Relaxed point defects in AlCdSbS (Pca21)

Each is one defect in a periodic cell, named by the atoms that it adds and removes. Nearby atoms may have rearranged, and its site needn't be the most stable one. Unless it was free, the lattice is the bulk crystal's, which may come from another functional.

One interstitial Sb atom (Al12Cd12S12Sb13, charge -3), relaxed in r2SCAN:
49
Lattice="-7.3772 0 7.0284 0 -8.3514 7.0284 7.3772 8.3514 7.0284" pbc="T T T"
Sb 0.459 0.771 2.564
Al -0.51 -1.451 3.387
Sb 2.948 1.13 5.865
Sb -0.723 -1.067 6.011
Sb -4.447 1.077 6.07
S -0.618 -5.335 6.249
S -0.681 3.08 6.353
S 3.229 5.19 6.412
Al 0.483 1.181 6.815
Al 0.427 -7.259 6.97
Al -3.2 -1.096 6.961
Cd 4.46 2.981 7.208
Cd 0.576 -3.12 7.289
Sb 0.896 0.766 9.412
Sb 1.626 -4.345 9.485
S -1.329 -3.002 9.511
Sb -3.33 -0.438 9.505
Sb 4.391 7.243 9.592
S -3.384 -5.353 9.807
S 4.247 3.087 9.846
S 0.671 5.105 9.75
S -6.769 -3.355 9.893
S -2.49 3.257 10.087
Al -4.403 1.833 10.24
Al -0.872 -1.007 10.313
Al 3.317 1.076 10.395
Al -4.23 -7.282 10.488
Cd -4.041 -2.91 10.565
Cd -0.772 -5.303 10.736
Cd 6.715 2.874 10.717
Cd -0.185 2.843 10.84
Cd 3.026 5.235 10.803
Cd 3.443 -2.959 10.874
Sb -0.673 -1.038 12.955
Sb 3.048 0.968 13.038
Sb -0.682 7.209 13.011
S -4.123 -3.065 13.124
S 3.191 5.232 13.415
S -0.39 3.07 13.454
Al -3.199 -1.12 13.758
Al 0.572 1.064 13.94
Al 4.234 -1.213 13.99
Cd 0.668 -3.189 14.108
Cd 4.385 3.044 14.313
Cd 0.739 5.267 14.37
Cd -3.34 -5.135 14.604
Sb -2.804 -0.97 16.41
Sb 0.749 0.847 16.555
Al -0.409 -1.34 17.392

One interstitial Sb atom (Al12Cd12S12Sb13, charge +2, atomic moments summing to 0.5 μB), relaxed in r2SCAN:
49
Lattice="-7.3772 0 7.0284 0 -8.3514 7.0284 7.3772 8.3514 7.0284" pbc="T T T"
Sb 0.692 1.064 2.475
Al -0.7 -1.257 3.304
Sb 1.906 -0.924 4.45
Sb -0.72 -1.022 6.096
Sb 3.097 1.199 6.113
S 3.131 5.192 6.312
S -0.529 -5.213 6.363
S -0.517 3.169 6.369
Al -3.34 -1.147 6.903
Al 0.516 1.226 6.936
Cd 0.732 -3.114 7.275
Cd 4.53 3.293 7.397
Sb -2.985 -0.961 9.529
Sb 0.709 1.012 9.55
Sb 4.242 7.299 9.495
Sb 4.403 -0.983 9.571
S -3.031 -5.32 9.795
S -6.996 -3.217 9.756
S -3.09 3.287 9.817
S 0.522 5.212 9.849
S 0.522 -3.156 9.858
S 4.205 3.17 9.923
Al -4.209 -7.185 10.4
Al 3.193 1.189 10.427
Al -4.114 1.386 10.402
Al -0.46 -1.18 10.46
Cd -4.347 -3.389 10.621
Cd -0.668 3.072 10.743
Cd 2.971 -2.99 10.754
Cd 6.64 3.005 10.808
Cd 2.93 5.268 10.804
Cd -0.634 -5.269 10.852
Sb -4.407 -7.273 13.031
Sb 2.934 1.028 13.047
Sb -0.756 7.311 13.036
Sb -0.707 -1.024 13.068
S -0.54 3.149 13.328
S -4.175 -3.158 13.389
S 3.142 5.202 13.386
Al -6.909 -7.216 13.846
Al 4.126 -1.173 13.881
Al 0.464 1.185 13.932
Al -3.148 -1.183 13.996
Cd 4.393 3.025 14.206
Cd 0.662 5.284 14.216
Cd -2.954 -5.288 14.281
Cd 0.71 -3.031 14.306
Sb 0.694 1.05 16.559
Al -0.474 -1.158 17.438

One interstitial Sb atom (Al12Cd12S12Sb13, charge -2, atomic moments summing to 0.5 μB), relaxed in r2SCAN:
49
Lattice="-7.3772 0 7.0284 0 -8.3514 7.0284 7.3772 8.3514 7.0284" pbc="T T T"
Sb 0.465 0.75 2.532
Al -0.521 -1.451 3.42
Sb 2.974 1.107 5.87
Sb -0.665 -1.127 6.054
Sb -4.405 1.046 6.088
S -0.557 -5.307 6.255
S -0.554 3.071 6.331
S 3.253 5.209 6.443
Al 0.53 1.123 6.847
Al -3.157 -1.143 6.99
Cd 0.882 -3.154 7.146
Cd 4.439 2.982 7.238
Cd -2.942 -5.283 7.269
S -1.16 -3.01 9.525
Sb -3.311 -0.535 9.548
Sb 0.838 0.832 9.467
Sb 1.433 -4.286 9.596
Sb 4.387 7.259 9.617
S -3.369 -5.326 9.816
S 0.622 5.112 9.772
S -6.805 -3.358 9.865
S 4.229 3.103 9.854
S -2.718 3.302 9.904
Al -4.479 1.776 10.245
Al -0.827 -1.021 10.369
Al 3.288 1.1 10.408
Al -4.239 -7.266 10.494
Cd -4.21 -2.943 10.556
Cd 6.682 2.866 10.732
Cd -0.906 -5.446 10.769
Cd -0.401 2.895 10.783
Cd 2.992 5.243 10.801
Cd 3.244 -2.831 10.925
Sb -0.644 -1.026 12.996
Sb -0.681 7.235 13.007
S -4.003 -3.12 13.126
Sb 3.058 1 13.054
S -0.443 3.085 13.401
S 3.193 5.224 13.416
Al -3.163 -1.122 13.777
Al 0.572 1.112 13.93
Al -6.927 -7.25 13.966
Al 4.247 -1.18 14.013
Cd 0.717 -3.138 14.161
Cd 0.729 5.262 14.326
Cd -3.002 -5.238 14.381
Sb -2.848 -0.973 16.43
Sb 0.739 0.875 16.55
Al -0.435 -1.307 17.39

One interstitial Al atom (Al13Cd12S12Sb12, charge +3), relaxed in r2SCAN:
49
Lattice="-7.3772 0 7.0284 0 -8.3514 7.0284 7.3772 8.3514 7.0284" pbc="T T T"
Sb 0.864 1.016 2.397
Al -0.46 -1.207 3.299
Cd -0.924 1.791 4.483
Sb -0.8 -0.881 5.942
Sb 2.963 0.999 6.069
S 3.166 5.208 6.312
S -0.501 3.174 6.527
S -0.557 -5.063 6.682
Al -3.281 -1.105 6.861
Cd 0.913 -2.7 7.094
Al 0.545 1.215 7.085
Cd 4.373 3.064 7.209
Al -0.585 -5.074 8.986
Sb -2.987 -0.971 9.483
Sb 4.464 -1.017 9.515
Sb 4.445 7.293 9.486
Sb 0.76 0.955 9.645
S 0.528 -3.199 9.652
S -2.787 -5.199 9.785
S -6.731 -3.132 9.85
S 4.204 3.162 9.833
S 0.568 5.185 9.836
S -3.079 3.166 9.922
Al -4.034 -7.165 10.328
Cd 6.677 3.072 10.326
Al -0.526 -1.22 10.395
Al 3.273 1.155 10.41
Al -4.071 1.227 10.509
Cd 2.981 5.313 10.727
Cd -4.259 -3.008 10.759
Cd 3.11 -3.041 10.774
Cd -0.612 3.051 10.807
Sb -4.362 -7.199 12.984
Sb -0.706 -1.044 13.015
Sb 2.94 0.97 13.018
S -4.131 -3.162 13.318
S 3.096 5.291 13.319
S -0.54 3.166 13.408
Al -6.884 -7.159 13.766
Al -3.151 -1.179 13.921
Al 4.181 -1.18 13.889
Al 0.463 1.171 13.89
Cd 4.183 3.105 14.031
Cd 0.762 -2.97 14.29
Cd 0.666 5.326 14.261
Cd -2.958 -5.281 14.4
Sb 0.839 0.997 16.528
Al -0.422 -1.188 17.415
Sb -0.719 -1.001 20.035

One interstitial Al atom (Al13Cd12S12Sb12, charge +2, atomic moments summing to 0.5 μB), loosely relaxed in r2SCAN:
49
Lattice="-7.3772 0 7.0284 0 -8.3514 7.0284 7.3772 8.3514 7.0284" pbc="T T T"
Sb 0.797 1.061 2.486
Al -0.453 -1.192 3.35
Cd -1.341 1.62 4.583
Sb -0.706 -0.988 6.008
Sb 2.992 1.003 6.066
S 3.176 5.219 6.311
S -0.455 3.166 6.475
S -0.544 -5.119 6.752
Al -3.223 -1.093 6.85
Al 0.553 1.204 7.028
Cd 0.938 -2.86 7.144
Cd 4.391 3.074 7.202
Al -0.658 -5.092 9.089
Sb 4.463 -1.024 9.507
Sb -2.992 -0.935 9.484
Sb 4.458 7.304 9.472
S -2.943 -5.086 9.584
Sb 0.759 0.963 9.606
S 0.502 -3.218 9.734
S -6.737 -3.124 9.828
S 4.218 3.165 9.827
S 0.557 5.194 9.833
S -3.081 3.183 9.928
Al -3.932 -7.114 10.349
Cd 6.702 3.056 10.312
Al -0.525 -1.204 10.394
Al 3.265 1.156 10.381
Al -4.104 1.252 10.501
Cd -4.277 -2.983 10.734
Cd 2.979 5.338 10.684
Cd 3.078 -3.035 10.773
Cd -0.607 3.045 10.804
Sb -4.333 -7.181 13
Sb -0.686 -1.035 13.018
Sb 2.952 0.967 12.986
S -4.09 -3.174 13.304
S 3.091 5.342 13.267
S -0.514 3.163 13.406
Al -6.837 -7.194 13.881
Al -3.137 -1.182 13.911
Al 4.206 -1.17 13.88
Al 0.491 1.166 13.901
Cd 4.168 3.15 13.96
Cd 0.673 5.347 14.245
Cd 0.752 -3.001 14.278
Cd -2.883 -5.27 14.403
Sb 0.904 1.002 16.534
Al -0.41 -1.161 17.404
Sb -0.701 -0.978 20.021

S in place of one Al atom (Al11Cd12S13Sb12, charge +3), relaxed in r2SCAN:
48
Lattice="-7.3772 0 7.0284 0 -8.3514 7.0284 7.3772 8.3514 7.0284" pbc="T T T"
Sb 0.813 0.952 2.574
Al -0.457 -1.261 3.354
Sb -0.805 -0.889 5.968
Sb 2.891 1.017 5.971
Sb -4.329 0.88 6.135
S -0.755 -4.875 6.327
S -0.61 3.194 6.287
S 3.194 5.273 6.331
Al 0.431 1.266 6.894
Al -3.18 -1.41 6.98
Cd 0.64 -3.003 7.249
Cd 4.325 3.07 7.185
Sb 0.763 1.017 9.536
Sb -2.93 -1.089 9.6
Sb 4.441 -1.023 9.593
Sb 4.412 7.33 9.589
S 0.568 -3.134 9.846
S 4.238 3.139 9.782
S 0.567 5.215 9.819
S -3.169 -5.24 9.925
S -6.823 -3.208 9.866
S -3.098 3.173 9.85
Al -4.205 -7.199 10.407
Al -0.401 -1.162 10.429
Al -4.004 1.183 10.378
Al 3.258 1.194 10.391
Cd -0.693 -5.246 10.689
Cd -0.635 3.071 10.727
Cd 3.006 5.234 10.7
Cd -4.396 -3.09 10.808
Cd 3.01 -3.049 10.766
Cd 6.603 3.094 10.882
Sb -0.765 -0.984 13.072
Sb 2.94 1.054 13.056
Sb -0.629 7.244 13.084
S -0.594 3.152 13.338
S 3.064 5.136 13.323
S -4.295 -3.115 13.397
Al 0.453 1.213 13.927
S -6.721 -7.463 14.015
Al -3.25 -1.16 13.955
Al 4.156 -1.099 13.968
Cd 0.698 -3.039 14.234
Cd -3.045 -5.209 14.297
Cd 4.361 3.063 14.32
Cd 0.717 5.14 14.348
Sb 0.686 1.11 16.617
Al -0.399 -1.147 17.379

S in place of one Al atom (Al11Cd12S13Sb12, charge +1), relaxed in r2SCAN:
48
Lattice="-7.3772 0 7.0284 0 -8.3514 7.0284 7.3772 8.3514 7.0284" pbc="T T T"
Sb 0.808 0.916 2.501
Al -0.504 -1.249 3.352
Sb -0.725 -0.874 5.956
Sb 2.938 1.014 5.963
Sb -4.293 0.851 6.121
S -0.567 3.219 6.247
S 3.224 5.268 6.315
S -0.827 -4.784 6.368
Al -3.144 -1.384 6.942
Al 0.458 1.278 6.865
Cd 0.635 -2.934 7.233
Cd 4.343 3.054 7.197
Sb 0.727 1.033 9.495
Sb -2.907 -1.139 9.556
Sb 4.417 -1.001 9.572
Sb 4.37 7.325 9.566
S 0.59 -3.133 9.836
S -3.105 3.128 9.827
S 4.21 3.135 9.798
S 0.534 5.24 9.835
S -6.83 -3.195 9.892
S -3.176 -5.252 9.951
Al -0.419 -1.169 10.438
Al -4.024 1.122 10.354
Al 3.196 1.199 10.421
Al -4.24 -7.199 10.454
Cd -0.663 -5.273 10.624
Cd 3.036 -3.069 10.738
Cd -0.636 3.063 10.745
Cd 2.987 5.236 10.735
Cd -4.386 -3.084 10.823
Cd 6.575 3.121 10.96
Sb -0.722 -1.004 13.067
Sb 2.938 1.07 13.065
Sb -0.64 7.199 13.101
S -0.575 3.126 13.349
S 3.053 5.156 13.338
S -4.265 -3.133 13.407
Al -3.21 -1.172 13.949
S -6.714 -7.469 13.973
Al 4.15 -1.077 13.968
Al 0.463 1.177 13.978
Cd 0.731 -3.022 14.248
Cd -3.004 -5.241 14.255
Cd 4.328 3.063 14.355
Cd 0.695 5.147 14.37
Sb 0.652 1.15 16.646
Al -0.439 -1.112 17.419

S in place of one Al atom (Al11Cd12S13Sb12, charge +2, atomic moments summing to 0.6 μB), relaxed in r2SCAN:
48
Lattice="-7.3772 0 7.0284 0 -8.3514 7.0284 7.3772 8.3514 7.0284" pbc="T T T"
Sb 0.807 0.939 2.539
Al -0.489 -1.255 3.35
Sb -0.783 -0.893 5.962
Sb 2.911 1.009 5.962
Sb -4.317 0.876 6.125
S -0.776 -4.822 6.333
S -0.588 3.193 6.272
S 3.205 5.268 6.325
Al 0.446 1.258 6.888
Al -3.18 -1.392 6.966
Cd 4.329 3.057 7.187
Cd 0.652 -2.965 7.25
Sb 0.748 1.026 9.514
Sb -2.913 -1.115 9.574
Sb 4.426 -1.009 9.578
Sb 4.385 7.325 9.575
S 0.577 -3.132 9.844
S 4.223 3.136 9.787
S -3.102 3.15 9.843
S 0.545 5.229 9.835
S -3.169 -5.245 9.934
S -6.824 -3.198 9.881
Al -4.223 -7.197 10.431
Al -0.412 -1.162 10.438
Al -4.014 1.149 10.363
Al 3.226 1.196 10.412
Cd -0.68 -5.258 10.665
Cd -0.635 3.063 10.739
Cd 2.993 5.233 10.713
Cd -4.384 -3.085 10.812
Cd 3.023 -3.055 10.756
Cd 6.594 3.105 10.896
Sb -0.733 -0.995 13.068
Sb 2.949 1.063 13.061
Sb -0.633 7.224 13.094
S -0.585 3.139 13.347
S 3.064 5.139 13.329
S -4.275 -3.121 13.399
S -6.727 -7.457 13.997
Al -3.22 -1.163 13.953
Al 4.149 -1.091 13.974
Al 0.464 1.196 13.951
Cd 0.708 -3.032 14.247
Cd -3.024 -5.22 14.285
Cd 4.352 3.06 14.334
Cd 0.71 5.143 14.359
Sb 0.672 1.128 16.622
Al -0.425 -1.125 17.4

Cd in place of one S atom (Al12Cd13S11Sb12, charge -2), loosely relaxed in r2SCAN:
48
Lattice="-7.3772 0 7.0284 0 -8.3514 7.0284 7.3772 8.3514 7.0284" pbc="T T T"
Sb 0.554 1.366 2.557
Al -0.513 -0.955 3.316
Sb -0.742 -0.99 5.918
Sb 2.935 0.954 6.042
S -0.649 -5.213 6.157
S -0.484 3.137 6.589
S 3.277 5.188 6.685
Cd 0.846 -3.142 6.775
Al -3.209 -1.133 6.836
Al 0.445 -7.065 6.933
Al 0.465 1.095 7.007
Cd 4.404 2.918 7.291
Cd 1.114 -2.757 9.318
Sb -3.11 -0.933 9.461
Sb 0.63 0.735 9.636
Sb 4.338 7.419 9.612
Sb 4.214 -1.323 9.666
S -3.197 -5.221 9.763
S -6.985 -3.045 9.789
S -2.97 3.032 9.877
S 4.108 3.005 9.87
S 0.529 5.203 9.965
Al -4.247 -7.076 10.432
Cd -4.431 -3.095 10.449
Al 3.134 0.991 10.435
Al -4.285 1.223 10.382
Al -0.759 -1.479 10.579
Cd 6.615 3.061 10.628
Cd 3.026 5.274 10.722
Cd -0.545 2.931 10.768
Cd 0.279 -4.56 11.221
Cd 2.949 -3.572 11.185
S -3.981 -3.185 13.01
Sb -4.454 -7.269 13.062
Sb 2.939 0.997 13.069
Sb -0.79 -1.012 13.195
S 3.132 5.231 13.331
S -0.534 3.14 13.393
Al -3.275 -1.27 14.009
Al 4.195 -1.123 14.039
Al 0.466 1.159 13.956
Cd 0.666 5.328 14.237
Cd -3.015 -5.255 14.287
Cd 4.331 3.062 14.26
Cd 0.722 -3.012 14.391
Sb 0.642 0.967 16.576
Al -0.605 -1.208 17.483
Sb -0.729 -0.947 20.121

Cd in place of one S atom (Al12Cd13S11Sb12, charge -4), relaxed in r2SCAN:
48
Lattice="-7.3772 0 7.0284 0 -8.3514 7.0284 7.3772 8.3514 7.0284" pbc="T T T"
Sb 0.683 1.125 2.514
Al -0.418 -1.106 3.356
Sb -0.689 -1.03 5.964
Sb 2.957 1.012 5.975
S -0.582 -5.213 6.23
S 3.261 5.199 6.634
S -0.603 3.094 6.682
Al 0.467 -7.134 6.91
Al -3.179 -1.098 6.885
Al 0.492 1.13 6.98
Cd 4.449 2.964 7.22
Cd 0.697 -2.945 7.51
Sb 4.349 -1.135 9.518
Sb -2.747 -0.883 9.478
Sb 0.787 0.86 9.584
Sb 4.439 7.417 9.605
S -3.356 -5.204 9.683
Cd 0.88 -4.384 9.794
S -6.848 -3.127 9.802
S 4.265 3.126 9.848
S 0.57 5.192 9.922
S -3.13 3.222 9.971
Al -0.108 -1.758 10.201
Al -4.142 1.209 10.332
Al -4.244 -7.122 10.399
Al 3.262 1.13 10.355
Cd -4.301 -2.89 10.577
Cd -0.665 2.924 10.65
Cd 6.749 3.012 10.704
Cd 3.043 5.316 10.703
Cd 2.55 -2.742 11.11
Cd -1.371 -4.009 11.414
Sb -0.693 -1.102 12.913
Sb -4.428 -7.248 13.034
Sb 2.98 0.967 13.003
S -4.211 -3.09 13.211
S -0.48 3.113 13.347
S 3.168 5.257 13.324
Al -3.159 -1.183 13.887
Al 0.469 1.082 13.857
Al 4.219 -1.152 14.028
Cd 4.377 3.034 14.18
Cd 0.705 5.308 14.24
Cd 0.688 -3.056 14.327
Cd -3.128 -5.204 14.43
Sb 0.683 0.923 16.5
Al -0.546 -1.221 17.424
Sb -0.714 -1.002 20.066

Cd in place of one S atom (Al12Cd13S11Sb12, charge -1, atomic moments summing to 0.4 μB), relaxed in r2SCAN:
48
Lattice="-7.3772 0 7.0284 0 -8.3514 7.0284 7.3772 8.3514 7.0284" pbc="T T T"
Sb 0.626 1.147 2.48
Al -0.492 -1.074 3.361
Sb -0.751 -0.962 5.969
Sb 2.935 0.992 6.008
S -0.67 -5.235 6.207
S -0.527 3.161 6.498
S 3.247 5.189 6.658
Al -3.237 -1.148 6.832
Al 0.429 -7.122 6.872
Cd 0.701 -3.138 6.891
Al 0.463 1.163 6.969
Cd 4.387 2.939 7.317
Cd 0.941 -2.774 9.524
Sb -3.085 -1.014 9.461
Sb 4.181 -1.288 9.616
Sb 0.705 1.06 9.587
Sb 4.366 7.373 9.624
S -3.133 -5.255 9.797
S -6.908 -3.098 9.825
S -2.997 3.027 9.832
S 4.166 3.033 9.893
S 0.512 5.256 9.895
Al -4.227 1.162 10.348
Al -4.22 -7.11 10.411
Al -0.669 -1.016 10.47
Al 3.176 1.042 10.462
Cd -4.36 -3.165 10.566
Cd 6.655 3.06 10.667
Cd 2.992 5.266 10.726
Cd -0.605 3.097 10.82
Cd 0.569 -4.984 11.206
Cd 3.014 -3.512 11.153
Sb -4.464 -7.287 13.036
S -4.151 -3.184 13.15
Sb -0.805 -1.022 13.114
Sb 2.914 0.98 13.085
S 3.114 5.218 13.334
S -0.554 3.15 13.413
Al 0.431 1.152 13.949
Al -3.294 -1.242 13.963
Al 4.182 -1.133 14.053
Cd -3.027 -5.28 14.248
Cd 0.701 -3.021 14.318
Cd 4.289 3.05 14.291
Cd 0.668 5.334 14.269
Sb 0.647 0.971 16.567
Al -0.629 -1.187 17.453
Sb -0.762 -0.992 20.095

Cd in place of one S atom (Al12Cd13S11Sb12, charge -3, atomic moments summing to 0.4 μB), relaxed in r2SCAN:
48
Lattice="-7.3772 0 7.0284 0 -8.3514 7.0284 7.3772 8.3514 7.0284" pbc="T T T"
Sb 0.681 1.269 2.522
Al -0.432 -1.008 3.347
Sb -0.667 -1.05 5.959
Sb 2.975 0.979 5.982
S -0.592 -5.227 6.17
S 3.266 5.195 6.604
S -0.543 3.086 6.686
Al 0.481 -7.112 6.903
Al -3.156 -1.12 6.882
Al 0.512 1.096 6.972
Cd 4.447 2.96 7.201
Cd 0.773 -3.033 7.337
Sb 4.363 -1.159 9.528
Sb -2.785 -0.916 9.494
Sb 0.794 0.79 9.58
Sb 4.428 7.426 9.593
S -3.358 -5.197 9.691
Cd 0.696 -4.22 9.73
S -6.892 -3.057 9.774
S 4.236 3.116 9.822
S -3.114 3.212 9.971
S 0.577 5.167 9.952
Al -4.137 1.215 10.341
Al -4.243 -7.119 10.408
Al -0.21 -1.704 10.406
Al 3.274 1.108 10.358
Cd -4.384 -2.91 10.529
Cd 6.72 3.043 10.65
Cd -0.646 2.877 10.653
Cd 3.063 5.313 10.711
Cd 2.511 -2.7 11.102
Cd -1.464 -4.031 11.477
Sb -4.405 -7.265 13.045
Sb -0.68 -1.097 13.034
Sb 2.995 0.973 13.004
S -4.123 -3.146 13.163
S -0.478 3.108 13.332
S 3.18 5.249 13.325
Al -3.172 -1.213 13.905
Al 0.504 1.11 13.88
Al 4.227 -1.154 14.017
Cd 4.389 3.041 14.181
Cd 0.706 5.301 14.207
Cd -3.062 -5.268 14.444
Cd 0.738 -3.074 14.373
Sb 0.684 0.937 16.516
Al -0.532 -1.231 17.439
Sb -0.7 -0.986 20.077

Cd in place of one Sb atom (Al12Cd13S12Sb11, charge +1), relaxed in r2SCAN:
48
Lattice="-7.3772 0 7.0284 0 -8.3514 7.0284 7.3772 8.3514 7.0284" pbc="T T T"
Cd 1.076 0.41 2.249
Al -0.555 -1.38 3.311
Sb -0.734 -1.029 5.966
Sb -4.412 1.029 6.089
Sb 2.999 1.001 6.113
S -0.457 3.083 6.199
S 3.12 5.172 6.302
S -0.587 -5.261 6.437
Al -3.218 -1.186 6.931
Al 0.479 1.14 6.912
Cd 0.712 -3.04 7.196
Cd 4.381 3.075 7.299
Sb 4.425 -0.943 9.519
Sb 0.65 0.997 9.541
Sb 4.345 7.347 9.549
Sb -3.224 -0.848 9.581
S 0.529 -3.049 9.78
S -3.027 3.342 9.804
S 0.579 5.186 9.844
S -3.032 -5.228 9.928
S -6.896 -3.342 9.87
S 4.178 3.149 9.896
Al -4.162 -7.098 10.42
Al -0.6 -1.151 10.442
Al 3.148 1.183 10.431
Al -4.174 1.57 10.575
Cd -4.368 -3.147 10.684
Cd 2.987 -2.904 10.734
Cd 0.6 -5.487 10.766
Cd 6.593 2.935 10.834
Cd -0.638 3.081 10.789
Cd 3.005 5.297 10.818
Sb -0.819 7.177 13.047
Sb -0.716 -1.095 13.072
Sb 2.924 1.032 13.066
S -4.229 -3.167 13.321
S -0.57 3.108 13.386
S 3.143 5.191 13.416
Al -6.998 -7.281 13.571
Al -3.188 -1.233 13.922
Al 4.057 -1.192 13.943
Al 0.44 1.131 13.951
Cd -2.915 -5.247 14.191
Cd 0.683 -3.157 14.266
Cd 0.693 5.216 14.312
Cd 4.298 3.008 14.415
Sb 0.721 0.996 16.598
Al -0.467 -1.215 17.419

Cd in place of one Sb atom (Al12Cd13S12Sb11, charge +3), relaxed in r2SCAN:
48
Lattice="-7.3772 0 7.0284 0 -8.3514 7.0284 7.3772 8.3514 7.0284" pbc="T T T"
Al -0.546 -1.314 3.432
Sb -0.712 -1.005 6.02
Sb -4.373 1.048 6.133
Sb 2.915 1.003 6.075
S -0.575 -5.146 6.358
S -0.576 3.185 6.422
S 3.12 5.214 6.378
Al -3.203 -1.231 6.875
Al 0.435 1.188 6.913
Cd 0.729 -3.017 7.239
Cd 4.347 3.071 7.241
Cd -6.171 0.275 8.897
Sb -2.955 -1.083 9.517
Sb 0.711 1.052 9.53
Sb 4.419 7.392 9.542
Sb 4.421 -0.994 9.582
S -6.835 -3.189 9.842
S 0.592 -3.133 9.849
S 4.214 3.151 9.839
S -3.138 -5.19 9.869
S -3.171 3.136 9.917
S 0.582 5.209 9.894
Al -0.418 -1.139 10.448
Al 3.196 1.197 10.434
Al -4.143 -7.15 10.472
Al -3.932 1.134 10.568
Cd 6.614 3.066 10.741
Cd 3.037 5.29 10.743
Cd -4.414 -3.052 10.8
Cd 3.049 -3.014 10.834
Cd -0.657 3.081 10.791
Cd -0.974 -4.692 11.036
Sb -0.739 -1.023 13.076
Sb 2.913 1.047 13.066
Sb -0.788 7.258 13.113
Al -6.989 -7.142 13.206
S 3.145 5.188 13.344
S -4.227 -3.151 13.383
S -0.588 3.148 13.387
Al 4.068 -1.144 13.949
Al -3.21 -1.188 13.969
Al 0.439 1.187 13.962
Cd 0.701 -3 14.346
Cd 4.345 3.034 14.269
Cd 0.72 5.212 14.254
Cd -3.011 -5.223 14.38
Sb 0.745 1.04 16.626
Al -0.451 -1.183 17.461

Cd in place of one Sb atom (Al12Cd13S12Sb11, charge -1), relaxed in r2SCAN:
48
Lattice="-7.3772 0 7.0284 0 -8.3514 7.0284 7.3772 8.3514 7.0284" pbc="T T T"
Cd 0.746 0.573 2.247
Al -0.315 -1.351 3.517
Sb -0.787 -1.066 6.119
S -0.579 -5.165 6.241
Sb 2.968 0.988 6.174
S -0.495 3.098 6.315
S 3.161 5.199 6.325
Al -3.302 -1.142 6.944
Al 0.449 1.128 6.972
Cd 0.712 -3.086 7.223
Cd 4.374 3.062 7.297
Sb 4.427 -1.005 9.524
Sb 4.54 7.28 9.545
Sb -3.302 -0.829 9.592
Sb 0.652 1.03 9.598
S -2.93 -5.261 9.815
S 0.495 -3.021 9.812
S -3.177 3.211 9.842
S 0.565 5.152 9.825
S -6.833 -3.375 9.868
S 4.189 3.118 9.894
Al -4.024 -7.169 10.325
Al -0.675 -1.116 10.393
Al 3.172 1.148 10.442
Cd -4.307 -3.212 10.645
Al -4.456 1.48 10.636
Cd 2.973 -2.97 10.74
Cd 6.668 2.875 10.714
Cd 0.447 -5.438 10.839
Cd -0.746 3.076 10.783
Cd 3.024 5.338 10.772
Sb -4.418 -7.324 12.934
Sb -0.737 -1.077 13.041
Sb 2.975 1 13.075
S -4.221 -3.194 13.319
S -0.564 3.127 13.387
S 3.108 5.212 13.384
Al -6.896 -7.109 13.871
Al -3.206 -1.251 13.933
Al 4.223 -1.198 13.94
Al 0.464 1.137 13.908
Cd -2.985 -5.36 14.218
Cd 0.696 -3.115 14.251
Cd 4.384 3.063 14.281
Cd 0.644 5.325 14.319
Sb 0.812 0.931 16.52
Al -0.444 -1.225 17.397
Sb -0.697 -1.018 20.003

Cd in place of one Sb atom (Al12Cd13S12Sb11, charge +2, atomic moments summing to 0.4 μB), loosely relaxed in r2SCAN:
48
Lattice="-7.3772 0 7.0284 0 -8.3514 7.0284 7.3772 8.3514 7.0284" pbc="T T T"
Cd 1.009 0.666 2.449
Al -0.589 -1.315 3.366
Sb -0.743 -1.019 5.987
Sb 2.946 1.021 6
Sb -4.359 1.044 6.101
S -0.559 -5.212 6.412
S -0.552 3.152 6.364
S 3.119 5.195 6.352
Al -3.215 -1.216 6.914
Al 0.465 1.158 6.864
Cd 0.716 -3.018 7.192
Cd 4.349 3.054 7.253
Sb -2.967 -1.028 9.544
Sb 4.422 -0.985 9.528
Sb 0.724 1.017 9.496
Sb 4.346 7.337 9.535
S 0.613 -3.16 9.818
S -3.132 -5.208 9.855
S -6.871 -3.237 9.857
S 4.207 3.156 9.854
S -3.014 3.255 9.888
S 0.563 5.21 9.874
Al -0.434 -1.173 10.412
Al 3.2 1.189 10.409
Al -4.161 -7.168 10.457
Al -3.936 1.293 10.451
Cd -4.437 -3.028 10.758
Cd 3.068 -2.998 10.807
Cd 6.622 3.008 10.769
Cd -0.579 3.062 10.807
Cd 2.999 5.281 10.785
Cd -0.925 -4.794 10.966
Sb -0.718 -1.037 13.043
Sb 2.923 1.021 13.039
Sb -0.783 7.25 13.086
S -4.224 -3.148 13.352
S -0.576 3.13 13.395
S 3.131 5.19 13.384
Al -6.938 -7.203 13.529
Al -3.204 -1.176 13.911
Al 4.085 -1.172 13.938
Al 0.455 1.167 13.949
Cd -3.002 -5.23 14.348
Cd 0.697 -3.022 14.326
Cd 4.33 3.017 14.26
Cd 0.694 5.227 14.284
Sb 0.74 1.027 16.59
Al -0.462 -1.177 17.438

Cd in place of one Al atom (Al11Cd13S12Sb12, charge -1), relaxed in r2SCAN:
48
Lattice="-7.3772 0 7.0284 0 -8.3514 7.0284 7.3772 8.3514 7.0284" pbc="T T T"
Sb 0.746 1.038 2.591
Al -0.444 -1.15 3.419
Sb -4.322 1.026 5.994
Sb -0.705 -1.012 6.053
Sb 2.986 1.023 6.065
S -0.671 -4.989 6.277
S 3.101 5.162 6.337
S -0.531 3.166 6.373
Al -3.196 -1.163 6.902
Al 0.482 1.185 6.904
Cd 0.695 -3.043 7.257
Cd 4.395 3.051 7.265
Sb 4.392 -1.029 9.539
Sb 0.727 1.029 9.545
Sb 4.44 7.32 9.517
Sb -2.973 -1.017 9.55
S -3.134 -5.2 9.829
S 0.554 5.193 9.835
S -6.818 -3.131 9.851
S 0.537 -3.148 9.864
S -3.126 3.139 9.884
S 4.223 3.141 9.863
Al -4.117 -7.178 10.416
Al -0.475 -1.17 10.417
Al 3.211 1.175 10.438
Al -4.161 1.179 10.466
Cd -0.688 -5.313 10.797
Cd -4.362 -3.069 10.761
Cd 2.999 -3.068 10.758
Cd -0.667 3.056 10.786
Cd 6.7 3.08 10.78
Cd 3.017 5.318 10.756
Sb -0.806 7.191 12.993
Sb -0.733 -1.031 13.055
Sb 2.97 1.01 13.074
S -4.219 -3.165 13.373
S -0.534 3.114 13.388
S 3.109 5.239 13.358
Cd -6.95 -7.21 13.893
Al -3.219 -1.194 13.94
Al 4.144 -1.229 13.915
Al 0.483 1.145 13.959
Cd 4.363 3.096 14.24
Cd -2.979 -5.325 14.295
Cd 0.677 -3.051 14.281
Cd 0.669 5.3 14.286
Sb 0.736 1.025 16.598
Al -0.484 -1.194 17.431
